Relaxed point defects in CdTe (F-43m)

Each is one defect in a periodic cell, named by the atoms that it adds and removes. Nearby atoms may have rearranged, and its site needn't be the most stable one. Unless it was free, the lattice is the bulk crystal's, which may come from another functional.

Cd in place of one Te atom (Cd28Te26, charge +2), relaxed in r2SCAN+rVV10:
54
Lattice="9.7803 0 -9.7803 0 9.7803 -9.7803 9.7803 9.7803 0" pbc="T T T"
Te 14.711 14.699 -17.867
Te 17.921 17.915 -17.859
Cd 10.606 10.627 -17.124
Te 11.349 8.13 -14.655
Te 14.685 11.453 -14.656
Te 11.454 14.664 -14.656
Te 17.918 14.663 -14.653
Te 8.121 11.355 -14.642
Te 14.657 17.913 -14.649
Cd 6.516 6.526 -13.035
Cd 9.776 9.79 -12.954
Cd 13.035 13.034 -12.991
Te 11.351 4.909 -11.446
Te 8.129 8.13 -11.399
Te 14.678 8.155 -11.417
Te 4.891 11.348 -11.418
Te 11.415 11.402 -11.392
Te 17.916 11.452 -11.428
Te 8.156 14.665 -11.415
Te 14.672 14.669 -11.415
Te 11.453 17.905 -11.415
Cd 9.788 6.569 -9.76
Cd 6.567 9.797 -9.753
Cd 13.042 9.774 -9.782
Cd 9.773 13.04 -9.788
Cd 16.25 13.031 -9.777
Cd 13.026 16.246 -9.77
Te 8.134 4.88 -8.201
Te 4.885 8.127 -8.199
Te 11.41 8.154 -8.153
Te 14.648 11.403 -8.158
Te 11.41 14.63 -8.155
Te 8.174 11.4 -8.148
Cd 3.267 3.262 -6.514
Cd 6.521 6.524 -6.528
Cd 13.02 6.571 -6.522
Cd 9.776 9.768 -6.519
Cd 16.214 9.796 -6.511
Cd 6.577 13.022 -6.526
Cd 9.795 16.217 -6.524
Cd 9.573 3.482 -6.314
Cd 3.493 9.574 -6.307
Te 4.891 4.885 -4.897
Te 8.15 8.132 -4.901
Te 11.404 11.399 -4.92
Cd 3.285 6.526 -3.258
Cd 9.779 6.529 -3.266
Cd 6.536 9.775 -3.275
Cd 13.009 9.798 -3.307
Cd 9.794 13.019 -3.314
Cd 6.497 3.279 -3.237
Cd 3.605 3.628 -0.335
Cd 9.561 9.567 -0.238
Cd 6.53 6.534 -0.021
